Relaxed structures from a DFT study of Fe on W's site in free-standing monolayer 2H-WS2

They can include metastable forms and reference structures, such as a clean host or a free molecule. Learned potentials proposed many of the starting structures, and made any amorphous part.

A slab (FeS72W35, charge -1, net moment 5 μB), relaxed in HSE06:
108
Lattice="18.9535 0 0 -9.4768 16.4142 0 0 0 19" pbc="T T F"
S 3.17 1.825 7.94
S 6.327 1.825 7.942
S 9.476 1.826 7.942
S 12.629 1.825 7.942
S -1.583 4.59 7.933
S 1.583 4.561 7.944
S 4.742 4.563 7.943
S 7.899 4.565 7.942
S 11.055 4.564 7.942
S 14.211 4.564 7.941
S -3.159 7.301 7.94
S 0.003 7.3 7.94
S 3.159 7.295 7.939
S 6.32 7.3 7.942
S 9.477 7.303 7.943
S 12.634 7.301 7.942
S -4.729 10.026 7.94
S -1.575 10.027 7.939
S 1.577 10.026 7.939
S 4.732 10.025 7.941
S 7.9 10.042 7.944
S 11.055 10.04 7.942
S -6.282 12.746 7.938
S -3.141 12.758 7.938
S 0 12.759 7.939
S 3.142 12.755 7.939
S 6.288 12.751 7.94
S -7.814 15.468 7.938
S -4.698 15.494 7.937
S -1.569 15.497 7.938
S 1.564 15.497 7.939
S 4.683 15.483 7.928
S -0.015 1.844 7.964
S 15.798 1.821 7.959
S 9.478 12.803 7.958
S 7.827 15.49 7.963
W 3.219 0.007 9.499
W 9.474 -0.001 9.5
W 1.599 2.737 9.499
W 4.746 2.737 9.499
W 7.901 2.74 9.499
W 11.053 2.739 9.499
W 14.208 2.739 9.499
W -1.582 2.792 9.499
W -3.163 5.482 9.499
W -0.001 5.482 9.499
W 3.16 5.478 9.499
W 6.321 5.477 9.499
W 9.476 5.478 9.5
W 12.634 5.478 9.499
W -4.737 8.208 9.499
W -1.576 8.209 9.499
W 1.581 8.207 9.499
W 4.736 8.206 9.5
W 7.898 8.216 9.5
W 11.056 8.215 9.5
W -6.305 10.933 9.5
W -3.148 10.938 9.499
W 0.001 10.938 9.5
W 3.151 10.935 9.5
W 6.307 10.936 9.5
W 9.479 10.959 9.5
W -7.833 13.675 9.5
W -4.71 13.667 9.499
W -1.57 13.674 9.499
W 1.57 13.672 9.5
W 4.71 13.667 9.5
W 7.843 13.678 9.5
Fe -9.389 16.32 9.5
W -3.136 16.409 9.499
W 3.133 16.409 9.5
W 6.228 16.389 9.5
S -0.015 1.844 11.034
S 15.798 1.822 11.04
S 9.479 12.803 11.042
S 7.827 15.49 11.038
S 3.17 1.826 11.058
S 6.326 1.825 11.057
S 9.476 1.826 11.057
S 12.629 1.826 11.057
S -1.583 4.59 11.065
S 1.583 4.561 11.054
S 4.742 4.563 11.056
S 7.899 4.565 11.057
S 11.055 4.564 11.056
S 14.211 4.564 11.057
S -3.159 7.301 11.058
S 0.003 7.3 11.059
S 3.159 7.295 11.059
S 6.32 7.3 11.057
S 9.477 7.302 11.057
S 12.634 7.3 11.057
S -4.729 10.026 11.059
S -1.575 10.027 11.06
S 1.577 10.026 11.06
S 4.731 10.025 11.059
S 7.9 10.042 11.056
S 11.055 10.04 11.057
S -6.281 12.746 11.061
S -3.141 12.758 11.061
S 0 12.759 11.06
S 3.141 12.754 11.061
S 6.288 12.751 11.061
S -7.813 15.468 11.061
S -4.698 15.494 11.062
S -1.569 15.497 11.061
S 1.564 15.497 11.06
S 4.683 15.484 11.072

A slab (FeS72W35, charge -2, net moment 4 μB), relaxed in r2SCAN+rVV10:
108
Lattice="19.0199 0 0 -9.5099 16.4717 0 0 0 19" pbc="T T F"
S 3.171 1.832 7.943
S 6.342 1.83 7.939
S 9.516 1.827 7.939
S 12.694 1.824 7.939
S 0.018 1.886 7.945
S -1.58 4.603 7.935
S 1.594 4.608 7.93
S 4.757 4.58 7.938
S 7.929 4.573 7.939
S 11.103 4.57 7.939
S 14.276 4.565 7.938
S -3.169 7.328 7.936
S 0.001 7.337 7.934
S 3.17 7.331 7.934
S 6.341 7.32 7.938
S 9.513 7.318 7.938
S 12.685 7.317 7.938
S -4.754 10.068 7.936
S -1.587 10.071 7.935
S 1.579 10.069 7.935
S 4.745 10.061 7.935
S 7.922 10.062 7.938
S 11.096 10.064 7.939
S -6.338 12.81 7.937
S -3.169 12.811 7.936
S -0.005 12.81 7.935
S 3.156 12.802 7.935
S 6.315 12.787 7.931
S 9.508 12.81 7.943
S 4.733 15.538 7.936
S 7.884 15.512 7.945
S -7.922 15.555 7.949
S -4.753 15.555 7.937
S -1.586 15.555 7.937
S 1.579 15.551 7.937
S 15.888 1.808 7.955
W 3.183 0.004 9.5
Fe 18.975 0.026 9.5
W 4.756 2.748 9.5
W 7.93 2.742 9.5
W 11.104 2.739 9.5
W 14.284 2.734 9.5
W -1.546 2.783 9.5
W 1.607 2.792 9.5
W -3.167 5.501 9.499
W 0.006 5.516 9.499
W 3.172 5.51 9.499
W 6.342 5.491 9.499
W 9.515 5.487 9.499
W 12.69 5.485 9.499
W -4.752 8.238 9.499
W -1.584 8.245 9.499
W 1.584 8.245 9.499
W 4.752 8.237 9.5
W 7.926 8.233 9.5
W 11.1 8.232 9.499
W -6.335 10.981 9.499
W -3.169 10.982 9.499
W -0.005 10.983 9.5
W 3.161 10.977 9.5
W 6.324 10.969 9.5
W 9.508 10.978 9.5
W -4.751 13.724 9.5
W -1.586 13.724 9.5
W 1.577 13.72 9.5
W 4.736 13.708 9.501
W 7.895 13.683 9.5
W 11.098 13.713 9.5
W 6.326 16.418 9.501
W -3.168 16.466 9.5
W -0.002 16.467 9.5
W 3.162 16.463 9.5
S 15.888 1.808 11.045
S 3.171 1.832 11.057
S 6.342 1.83 11.06
S 9.516 1.827 11.061
S 12.694 1.825 11.061
S 0.018 1.888 11.056
S -1.58 4.603 11.064
S 1.594 4.608 11.069
S 4.757 4.58 11.061
S 7.929 4.573 11.06
S 11.103 4.571 11.06
S 14.276 4.566 11.06
S -3.169 7.328 11.062
S 0 7.337 11.065
S 3.17 7.331 11.065
S 6.341 7.32 11.061
S 9.514 7.318 11.06
S 12.685 7.317 11.06
S -4.754 10.067 11.062
S -1.587 10.07 11.064
S 1.578 10.069 11.064
S 4.745 10.06 11.065
S 7.922 10.061 11.061
S 11.096 10.064 11.06
S -6.338 12.809 11.063
S -3.17 12.81 11.063
S -0.006 12.81 11.064
S 3.156 12.802 11.066
S 6.316 12.787 11.07
S 9.509 12.809 11.058
S 4.733 15.538 11.065
S 7.885 15.513 11.055
S -7.923 15.555 11.051
S -4.753 15.555 11.063
S -1.586 15.554 11.063
S 1.579 15.551 11.063

A slab (FeS72W35, charge -2, net moment 4 μB), relaxed in r2SCAN+rVV10:
108
Lattice="19.0199 0 0 -9.5099 16.4717 0 0 0 19" pbc="T T F"
S 3.185 1.838 7.94
S 6.348 1.829 7.939
S 9.514 1.828 7.939
S 12.682 1.825 7.939
S 15.855 1.82 7.943
S -1.576 4.577 7.929
S 1.585 4.585 7.927
S 4.758 4.582 7.939
S 7.929 4.577 7.939
S 11.1 4.575 7.939
S 14.271 4.574 7.94
S -3.167 7.32 7.938
S -0.001 7.324 7.938
S 3.168 7.323 7.937
S 6.34 7.324 7.939
S 9.513 7.324 7.939
S 12.684 7.322 7.939
S -4.754 10.068 7.938
S -1.586 10.065 7.936
S 1.58 10.064 7.936
S 4.747 10.064 7.936
S 7.922 10.07 7.939
S 11.097 10.072 7.94
S -6.333 12.817 7.929
S -3.167 12.809 7.938
S -0.004 12.807 7.936
S 3.159 12.804 7.936
S 6.323 12.803 7.932
S 9.503 12.819 7.942
S 4.74 15.545 7.932
S -4.746 15.551 7.927
S -1.584 15.553 7.937
S 1.58 15.55 7.936
S 0.013 1.793 7.988
S 7.912 15.548 7.962
S -7.95 15.585 7.987
W 3.216 0.011 9.5
Fe 0.118 0.067 9.5
W 7.931 2.745 9.5
W 11.098 2.743 9.5
W 14.27 2.74 9.5
W 1.618 2.779 9.5
W 4.764 2.75 9.5
W 17.421 2.766 9.5
W -3.158 5.491 9.5
W 0.003 5.494 9.5
W 3.165 5.496 9.5
W 6.343 5.495 9.5
W 9.514 5.492 9.5
W 12.685 5.492 9.5
W -4.751 8.237 9.5
W -1.585 8.238 9.5
W 1.583 8.238 9.5
W 4.751 8.237 9.5
W 7.925 8.239 9.5
W 11.099 8.239 9.5
W -6.333 10.99 9.5
W -3.168 10.979 9.5
W -0.003 10.979 9.5
W 3.161 10.976 9.5
W 6.326 10.979 9.5
W 9.509 10.987 9.5
W -4.75 13.726 9.5
W -1.583 13.723 9.5
W 1.577 13.72 9.5
W 4.74 13.717 9.5
W 7.902 13.703 9.5
W 11.106 13.703 9.5
W -3.167 16.464 9.5
W 0 16.467 9.5
W 3.162 16.459 9.5
W 6.309 16.463 9.5
S 0.012 1.794 11.013
S 7.912 15.549 11.037
S -7.95 15.585 11.012
S 3.184 1.838 11.061
S 6.348 1.829 11.061
S 9.514 1.828 11.061
S 12.682 1.825 11.06
S 15.854 1.819 11.057
S -1.576 4.578 11.071
S 1.585 4.585 11.073
S 4.758 4.582 11.061
S 7.929 4.577 11.06
S 11.1 4.575 11.06
S 14.271 4.574 11.06
S -3.167 7.32 11.062
S -0.001 7.324 11.062
S 3.168 7.323 11.063
S 6.341 7.325 11.061
S 9.513 7.324 11.06
S 12.684 7.322 11.061
S -4.754 10.068 11.062
S -1.586 10.065 11.064
S 1.58 10.064 11.064
S 4.747 10.064 11.063
S 7.922 10.07 11.06
S 11.097 10.072 11.06
S -6.333 12.817 11.071
S -3.167 12.809 11.062
S -0.004 12.807 11.064
S 3.159 12.804 11.063
S 6.323 12.803 11.067
S 9.503 12.819 11.057
S 4.74 15.545 11.067
S -4.746 15.551 11.073
S -1.584 15.553 11.063
S 1.58 15.55 11.063

A slab (FeS72W35, charge -2, net moment 6 μB), relaxed in r2SCAN+rVV10:
108
Lattice="19.0199 0 0 -9.5099 16.4717 0 0 0 19" pbc="T T F"
S 3.171 1.828 7.94
S 6.343 1.828 7.939
S 9.512 1.828 7.939
S 12.684 1.827 7.94
S -1.585 4.62 7.926
S 1.589 4.598 7.933
S 4.755 4.578 7.939
S 7.927 4.574 7.939
S 11.099 4.573 7.941
S 14.27 4.574 7.94
S -3.169 7.332 7.939
S 0.003 7.337 7.937
S 3.17 7.328 7.935
S 6.34 7.32 7.939
S 9.512 7.32 7.939
S 12.683 7.319 7.94
S -4.747 10.063 7.937
S -1.582 10.068 7.937
S 1.582 10.067 7.937
S 4.748 10.062 7.935
S 7.923 10.064 7.939
S 11.099 10.064 7.939
S -6.32 12.796 7.934
S -3.159 12.804 7.937
S -0.001 12.806 7.936
S 3.157 12.8 7.936
S 6.323 12.796 7.932
S 9.512 12.811 7.939
S -7.871 15.525 7.927
S -4.732 15.547 7.933
S 1.576 15.55 7.938
S 4.716 15.534 7.925
S -1.579 15.55 7.936
S 15.871 1.818 7.959
S -0.007 1.872 7.962
S 7.886 15.541 7.961
W 3.213 0 9.498
W 4.755 2.744 9.499
W 7.928 2.743 9.5
W 11.098 2.741 9.501
W 14.272 2.741 9.501
W -1.58 2.821 9.499
W 1.604 2.778 9.498
W -3.168 5.507 9.502
W 0.002 5.514 9.501
W 3.169 5.506 9.5
W 6.341 5.491 9.5
W 9.512 5.489 9.501
W 12.685 5.49 9.502
W -4.752 8.239 9.502
W -1.582 8.245 9.502
W 1.587 8.244 9.501
W 4.752 8.237 9.5
W 7.925 8.235 9.5
W 11.098 8.233 9.501
W -6.326 10.975 9.5
W -3.163 10.978 9.502
W 0 10.981 9.502
W 3.164 10.975 9.501
W 6.326 10.974 9.499
W 9.511 10.982 9.499
W -7.904 13.689 9.497
W -4.739 13.717 9.5
W -1.579 13.721 9.501
W 1.578 13.719 9.501
W 4.736 13.713 9.499
W 7.906 13.693 9.497
Fe -9.407 16.412 9.497
W 6.277 16.428 9.498
W -3.158 16.462 9.5
W -0.001 16.467 9.501
W 3.156 16.462 9.5
S 15.873 1.816 11.04
S -0.006 1.87 11.034
S 7.887 15.541 11.033
S 3.17 1.827 11.057
S 6.342 1.828 11.06
S 9.512 1.828 11.062
S 12.684 1.826 11.062
S -1.584 4.619 11.075
S 1.59 4.596 11.066
S 4.755 4.577 11.059
S 7.926 4.574 11.061
S 11.098 4.573 11.061
S 14.27 4.573 11.062
S -3.169 7.331 11.065
S 0.004 7.336 11.066
S 3.171 7.327 11.065
S 6.34 7.32 11.061
S 9.511 7.32 11.061
S 12.682 7.32 11.063
S -4.748 10.064 11.066
S -1.582 10.068 11.067
S 1.583 10.067 11.066
S 4.75 10.062 11.065
S 7.923 10.065 11.059
S 11.097 10.065 11.06
S -6.322 12.797 11.065
S -3.16 12.806 11.065
S 0 12.807 11.067
S 3.159 12.8 11.065
S 6.324 12.797 11.065
S 9.512 12.812 11.056
S -7.871 15.525 11.067
S -4.734 15.548 11.064
S 4.718 15.534 11.074
S -1.58 15.551 11.065
S 1.576 15.55 11.064

A slab (FeS72W35, charge -2, net moment 4 μB), relaxed in HSE06:
108
Lattice="18.9535 0 0 -9.4768 16.4142 0 0 0 19" pbc="T T F"
S 3.166 1.828 7.944
S 6.323 1.823 7.943
S 9.484 1.821 7.943
S 12.65 1.818 7.945
S 0.017 1.89 7.946
S 14.227 4.55 7.945
S -1.575 4.594 7.938
S 1.59 4.593 7.934
S 4.742 4.566 7.942
S 7.903 4.558 7.943
S 11.065 4.555 7.945
S -3.158 7.305 7.942
S 0.001 7.313 7.939
S 3.159 7.307 7.939
S 6.319 7.295 7.943
S 9.481 7.292 7.944
S 12.641 7.291 7.944
S -4.738 10.033 7.942
S -1.582 10.037 7.941
S 1.573 10.035 7.94
S 4.729 10.025 7.939
S 7.894 10.025 7.944
S 11.059 10.027 7.945
S 6.294 12.741 7.936
S -6.317 12.765 7.942
S -3.16 12.767 7.942
S -0.006 12.766 7.941
S 3.144 12.757 7.94
S 9.476 12.759 7.947
S -4.736 15.502 7.941
S -1.581 15.5 7.941
S 1.572 15.497 7.942
S 4.711 15.481 7.94
S 7.849 15.456 7.949
S 15.834 1.8 7.964
S -7.894 15.499 7.95
W 3.177 0.01 9.498
Fe 18.924 0.018 9.499
W 4.744 2.741 9.498
W 7.904 2.734 9.5
W 11.066 2.73 9.501
W 14.234 2.725 9.501
W -1.54 2.787 9.5
W 1.611 2.783 9.499
W -3.156 5.484 9.501
W 0.006 5.499 9.5
W 3.162 5.492 9.499
W 6.322 5.472 9.499
W 9.483 5.468 9.5
W 12.646 5.466 9.501
W -4.736 8.211 9.501
W -1.578 8.218 9.5
W 1.579 8.217 9.5
W 4.736 8.209 9.5
W 7.899 8.203 9.5
W 11.062 8.202 9.501
W -6.312 10.943 9.501
W -3.159 10.944 9.501
W -0.005 10.945 9.5
W 3.15 10.938 9.5
W 6.301 10.929 9.5
W 9.475 10.936 9.501
W 7.871 13.627 9.501
W -4.737 13.677 9.5
W -1.581 13.677 9.5
W 1.57 13.672 9.501
W 4.717 13.66 9.501
W 11.056 13.657 9.5
W -3.156 16.409 9.499
W -0.002 16.411 9.5
W 3.149 16.406 9.501
W 6.293 16.354 9.502
S 15.835 1.801 11.038
S -7.893 15.5 11.049
S 3.166 1.828 11.052
S 6.322 1.824 11.055
S 9.483 1.821 11.057
S 12.649 1.818 11.057
S 0.017 1.889 11.051
S -1.574 4.594 11.062
S 1.59 4.593 11.064
S 4.742 4.566 11.056
S 7.902 4.558 11.056
S 11.064 4.555 11.056
S 14.227 4.55 11.057
S -3.158 7.305 11.059
S 0.002 7.313 11.061
S 3.159 7.306 11.06
S 6.319 7.294 11.056
S 9.481 7.292 11.057
S 12.641 7.291 11.057
S -4.738 10.033 11.059
S -1.582 10.037 11.06
S 1.573 10.034 11.06
S 4.729 10.025 11.061
S 7.893 10.024 11.057
S 11.058 10.027 11.057
S 6.294 12.74 11.066
S -6.317 12.765 11.059
S -3.16 12.767 11.059
S -0.006 12.766 11.06
S 3.144 12.756 11.061
S 9.477 12.759 11.055
S -4.737 15.503 11.058
S -1.581 15.501 11.059
S 1.571 15.497 11.059
S 4.71 15.48 11.064
S 7.851 15.455 11.053

A slab (FeS72W35, charge -2, net moment 4 μB), relaxed in HSE06:
108
Lattice="18.9535 0 0 -9.4768 16.4142 0 0 0 19" pbc="T T F"
S 3.179 1.835 7.944
S 6.329 1.824 7.944
S 9.482 1.823 7.943
S 12.638 1.82 7.944
S 15.797 1.814 7.948
S -1.57 4.559 7.936
S 1.582 4.572 7.932
S 4.744 4.569 7.944
S 7.903 4.563 7.944
S 11.062 4.56 7.944
S 14.222 4.559 7.945
S -3.156 7.295 7.943
S 0 7.298 7.944
S 3.158 7.299 7.942
S 6.319 7.3 7.944
S 9.48 7.3 7.944
S 12.64 7.297 7.944
S -4.737 10.034 7.943
S -1.58 10.03 7.942
S 1.574 10.029 7.941
S 4.731 10.029 7.942
S 7.895 10.034 7.945
S 11.059 10.037 7.945
S -6.313 12.774 7.934
S -3.157 12.765 7.943
S -0.004 12.763 7.941
S 3.148 12.76 7.941
S 6.3 12.757 7.938
S 9.469 12.772 7.947
S -4.728 15.499 7.931
S -1.577 15.5 7.941
S 1.574 15.496 7.941
S 4.721 15.491 7.938
S 0.02 1.787 7.994
S -7.918 15.533 7.986
S 7.874 15.489 7.961
W 3.209 0.017 9.5
Fe 0.088 0.051 9.5
W 4.752 2.744 9.5
W 7.906 2.737 9.5
W 11.06 2.735 9.5
W 14.219 2.732 9.5
W 1.619 2.771 9.498
W 17.36 2.752 9.501
W -3.147 5.472 9.5
W 0.004 5.475 9.501
W 3.157 5.48 9.501
W 6.323 5.478 9.501
W 9.482 5.474 9.5
W 12.642 5.473 9.5
W -4.734 8.209 9.5
W -1.579 8.209 9.501
W 1.578 8.21 9.501
W 4.736 8.209 9.501
W 7.898 8.211 9.501
W 11.061 8.211 9.5
W -3.157 10.942 9.5
W -0.003 10.941 9.5
W 3.15 10.938 9.501
W 6.304 10.94 9.501
W 9.476 10.947 9.5
W -6.311 10.952 9.5
W -4.733 13.681 9.499
W -1.578 13.676 9.5
W 1.571 13.673 9.5
W 4.723 13.669 9.5
W 7.874 13.653 9.5
W 11.063 13.657 9.499
W -3.153 16.408 9.5
W 0 16.411 9.5
W 3.15 16.403 9.5
W 6.284 16.407 9.501
S 0.017 1.79 11.013
S -7.922 15.539 11.004
S 7.874 15.489 11.04
S 3.179 1.835 11.056
S 6.328 1.824 11.056
S 9.482 1.822 11.057
S 12.638 1.82 11.056
S 15.797 1.814 11.053
S -1.57 4.56 11.066
S 1.582 4.569 11.069
S 4.744 4.568 11.057
S 7.903 4.562 11.057
S 11.062 4.56 11.056
S 14.222 4.559 11.056
S -3.156 7.295 11.058
S 0 7.298 11.058
S 3.158 7.298 11.059
S 6.32 7.3 11.058
S 9.481 7.299 11.057
S 12.64 7.297 11.057
S -4.737 10.034 11.058
S -1.581 10.03 11.059
S 1.574 10.03 11.06
S 4.731 10.029 11.06
S 7.895 10.034 11.057
S 11.059 10.037 11.056
S -6.313 12.775 11.065
S -3.157 12.765 11.057
S -0.004 12.763 11.059
S 3.148 12.76 11.059
S 6.3 12.757 11.063
S 9.47 12.773 11.053
S -4.727 15.499 11.068
S -1.577 15.5 11.058
S 1.574 15.497 11.059
S 4.721 15.491 11.062

A slab (FeS72W35, charge -2, net moment 6 μB), relaxed in HSE06:
108
Lattice="18.9535 0 0 -9.4768 16.4142 0 0 0 19" pbc="T T F"
S 3.162 1.823 7.945
S 6.321 1.822 7.942
S 9.478 1.822 7.941
S 12.638 1.82 7.943
S -1.58 4.606 7.928
S 1.584 4.581 7.937
S 4.738 4.563 7.942
S 7.898 4.559 7.941
S 11.059 4.558 7.942
S 14.219 4.558 7.942
S -3.159 7.307 7.939
S 0.003 7.311 7.938
S 3.159 7.303 7.938
S 6.318 7.296 7.942
S 9.477 7.295 7.942
S 12.637 7.294 7.941
S -4.733 10.03 7.938
S -1.577 10.034 7.937
S 1.577 10.033 7.938
S 4.732 10.027 7.939
S 7.894 10.029 7.944
S 11.059 10.029 7.943
S -6.301 12.752 7.939
S -3.151 12.762 7.939
S -0.001 12.763 7.938
S 3.147 12.757 7.94
S 6.302 12.752 7.94
S 9.479 12.764 7.947
S -7.843 15.47 7.931
S -4.718 15.494 7.938
S -1.575 15.497 7.938
S 1.569 15.496 7.94
S 4.698 15.479 7.931
S 15.815 1.811 7.966
S -0.008 1.871 7.966
S 7.851 15.485 7.967
W 3.203 0.003 9.499
W 4.74 2.737 9.498
W 7.901 2.735 9.498
W 11.058 2.732 9.498
W 14.219 2.733 9.5
W -1.575 2.817 9.5
W 1.603 2.769 9.499
W -3.159 5.49 9.498
W 0.001 5.496 9.498
W 3.158 5.488 9.498
W 6.319 5.472 9.498
W 9.478 5.471 9.498
W 12.639 5.471 9.498
W -4.737 8.211 9.498
W -1.577 8.218 9.497
W 1.581 8.216 9.498
W 4.735 8.209 9.499
W 7.897 8.205 9.499
W 11.059 8.204 9.498
W -6.305 10.936 9.499
W -3.153 10.94 9.498
W -0.001 10.943 9.498
W 3.152 10.937 9.499
W 6.303 10.935 9.5
W 9.477 10.941 9.5
W 7.881 13.642 9.502
W 11.076 13.639 9.501
W -4.725 13.67 9.499
W -1.574 13.674 9.498
W 1.571 13.671 9.499
W 4.718 13.665 9.501
Fe -9.38 16.358 9.501
W -3.147 16.406 9.498
W -0.003 16.411 9.498
W 3.143 16.405 9.5
W 6.25 16.37 9.502
S 15.815 1.813 11.035
S -0.008 1.873 11.035
S 7.852 15.485 11.037
S 3.163 1.823 11.053
S 6.321 1.822 11.054
S 9.478 1.822 11.055
S 12.637 1.821 11.056
S -1.58 4.608 11.07
S 1.585 4.582 11.06
S 4.738 4.563 11.054
S 7.898 4.559 11.054
S 11.059 4.558 11.054
S 14.219 4.56 11.055
S -3.159 7.308 11.057
S 0.003 7.312 11.058
S 3.159 7.303 11.058
S 6.317 7.295 11.055
S 9.478 7.294 11.055
S 12.638 7.295 11.055
S -4.732 10.029 11.058
S -1.577 10.034 11.058
S 1.576 10.033 11.058
S 4.731 10.027 11.06
S 7.894 10.028 11.055
S 11.06 10.028 11.055
S -6.3 12.752 11.061
S -3.15 12.761 11.057
S -0.002 12.763 11.059
S 3.145 12.755 11.06
S 6.301 12.751 11.062
S 9.48 12.763 11.055
S -7.842 15.471 11.069
S -4.717 15.495 11.06
S -1.575 15.497 11.058
S 1.568 15.496 11.058
S 4.696 15.479 11.072

A slab (FeS72W35, charge +2), relaxed in HSE06:
108
Lattice="18.9535 0 0 -9.4768 16.4142 0 0 0 19" pbc="T T F"
S 3.148 1.817 7.941
S 6.317 1.826 7.94
S 9.478 1.826 7.94
S 12.639 1.826 7.94
S 15.809 1.817 7.941
S -1.573 4.564 7.937
S 1.576 4.564 7.937
S 4.74 4.557 7.94
S 7.899 4.56 7.941
S 11.057 4.56 7.941
S 14.216 4.557 7.94
S -3.16 7.294 7.941
S 0.001 7.299 7.94
S 3.162 7.294 7.941
S 6.321 7.295 7.94
S 9.478 7.296 7.941
S 12.635 7.295 7.94
S -4.74 10.031 7.941
S -1.579 10.031 7.941
S 1.581 10.031 7.941
S 4.742 10.03 7.941
S 7.901 10.033 7.94
S 11.055 10.033 7.94
S -6.31 12.769 7.937
S -3.155 12.766 7.94
S 0.001 12.768 7.941
S 3.157 12.765 7.94
S 6.313 12.769 7.937
S 9.478 12.782 7.942
S -4.735 15.497 7.937
S -1.579 15.505 7.941
S 1.581 15.505 7.941
S 4.738 15.496 7.937
S 0.001 1.748 8.014
S -7.963 15.541 8.014
S 7.965 15.541 8.015
Fe 0.001 0.001 9.5
W 6.316 0.004 9.5
W 9.478 0.004 9.5
W 12.64 0.004 9.5
W -1.57 2.749 9.5
W 1.573 2.749 9.5
W 4.732 2.732 9.5
W 7.897 2.736 9.5
W 11.058 2.736 9.5
W 14.224 2.732 9.5
W 0.001 5.474 9.5
W 3.162 5.467 9.5
W 6.319 5.471 9.5
W 9.478 5.472 9.5
W 12.637 5.471 9.5
W 15.794 5.467 9.5
W -1.579 8.207 9.5
W 1.582 8.206 9.5
W 4.743 8.206 9.5
W 7.899 8.208 9.5
W 11.057 8.209 9.5
W 14.213 8.206 9.5
W -3.159 10.943 9.5
W 0.001 10.943 9.5
W 3.162 10.942 9.5
W 6.324 10.944 9.5
W 12.632 10.944 9.5
W 9.478 10.952 9.5
W -7.881 13.679 9.5
W -4.735 13.678 9.5
W -1.579 13.681 9.5
W 1.581 13.681 9.5
W 4.738 13.678 9.5
W 7.883 13.678 9.5
W -6.309 16.402 9.5
W 6.311 16.402 9.5
S 0.001 1.748 10.986
S -7.962 15.541 10.986
S 7.965 15.541 10.985
S 3.148 1.817 11.059
S 6.317 1.826 11.06
S 9.478 1.826 11.061
S 12.639 1.826 11.06
S 15.808 1.817 11.058
S -1.574 4.564 11.063
S 1.576 4.564 11.063
S 4.74 4.557 11.06
S 7.899 4.56 11.06
S 11.057 4.56 11.06
S 14.216 4.557 11.06
S -3.159 7.294 11.059
S 0.001 7.299 11.06
S 3.162 7.294 11.059
S 6.321 7.295 11.061
S 9.478 7.296 11.06
S 12.635 7.295 11.06
S -4.74 10.031 11.059
S -1.579 10.031 11.059
S 1.581 10.031 11.059
S 4.742 10.031 11.059
S 7.901 10.033 11.06
S 11.055 10.033 11.06
S -6.31 12.769 11.063
S -3.155 12.766 11.06
S 0.001 12.768 11.059
S 3.157 12.765 11.06
S 6.313 12.769 11.063
S 9.478 12.782 11.058
S -4.736 15.497 11.063
S -1.579 15.505 11.059
S 1.581 15.505 11.059
S 4.738 15.496 11.063

A slab (FeS72W35, charge +1, net moment 3 μB), relaxed in HSE06:
108
Lattice="18.9535 0 0 -9.4768 16.4142 0 0 0 19" pbc="T T F"
S 6.319 1.826 7.941
S 9.476 1.827 7.94
S 12.637 1.827 7.941
S -1.585 4.611 7.932
S 1.588 4.596 7.938
S 4.741 4.56 7.941
S 7.898 4.56 7.941
S 11.056 4.56 7.942
S 14.213 4.557 7.941
S -3.163 7.306 7.941
S 0.001 7.314 7.938
S 3.162 7.304 7.939
S 6.32 7.294 7.941
S 9.476 7.294 7.941
S 12.633 7.294 7.94
S -4.734 10.025 7.939
S -1.579 10.034 7.939
S 1.577 10.032 7.939
S 4.732 10.023 7.939
S 7.898 10.029 7.941
S 11.054 10.028 7.941
S -6.292 12.744 7.939
S 6.29 12.741 7.938
S -3.147 12.76 7.939
S -0.002 12.764 7.939
S 3.143 12.756 7.938
S -7.84 15.469 7.939
S -4.707 15.491 7.939
S -1.573 15.501 7.939
S 1.568 15.501 7.941
S 4.691 15.481 7.933
S 3.148 1.816 7.951
S 15.822 1.808 7.962
S -0.005 1.888 7.961
S 9.478 12.78 7.952
S 7.84 15.475 7.962
W 6.332 0.001 9.5
W 9.474 0.003 9.5
W 12.62 0.003 9.5
W 4.737 2.735 9.5
W 7.899 2.737 9.5
W 11.056 2.734 9.5
W 14.223 2.731 9.5
W -1.563 2.817 9.5
W 1.572 2.784 9.5
W 0.002 5.497 9.5
W 3.168 5.487 9.5
W 6.319 5.471 9.5
W 9.476 5.471 9.5
W 12.636 5.472 9.5
W 15.784 5.483 9.5
W -1.58 8.216 9.5
W 1.581 8.214 9.5
W 4.74 8.206 9.5
W 7.898 8.206 9.5
W 11.055 8.205 9.5
W 14.211 8.208 9.5
W -6.312 10.93 9.5
W -3.155 10.939 9.5
W -0.001 10.943 9.5
W 3.154 10.938 9.5
W 6.309 10.927 9.5
W 9.477 10.945 9.5
W -7.856 13.659 9.5
W -4.72 13.668 9.5
W -1.575 13.677 9.5
W 1.571 13.674 9.5
W 4.717 13.664 9.5
W 7.851 13.66 9.5
Fe -9.403 16.372 9.5
W -6.28 16.388 9.5
W 6.256 16.359 9.5
S 3.148 1.816 11.048
S 15.822 1.808 11.038
S -0.005 1.887 11.038
S 9.478 12.78 11.049
S 7.84 15.475 11.039
S 6.319 1.826 11.059
S 9.476 1.827 11.061
S 12.637 1.827 11.059
S -1.584 4.611 11.067
S 1.588 4.596 11.062
S 4.74 4.56 11.059
S 7.898 4.56 11.06
S 11.056 4.56 11.058
S 14.213 4.557 11.059
S -3.163 7.305 11.059
S 0.001 7.314 11.062
S 3.162 7.304 11.062
S 6.32 7.294 11.06
S 9.476 7.294 11.06
S 12.633 7.294 11.061
S -4.734 10.025 11.061
S -1.579 10.033 11.062
S 1.577 10.032 11.061
S 4.732 10.023 11.062
S 7.898 10.029 11.059
S 11.054 10.028 11.059
S -6.292 12.744 11.061
S 6.29 12.741 11.062
S -3.147 12.76 11.062
S -0.002 12.764 11.062
S 3.143 12.756 11.062
S -7.84 15.469 11.061
S -4.707 15.491 11.061
S -1.573 15.501 11.061
S 1.568 15.501 11.059
S 4.691 15.481 11.068
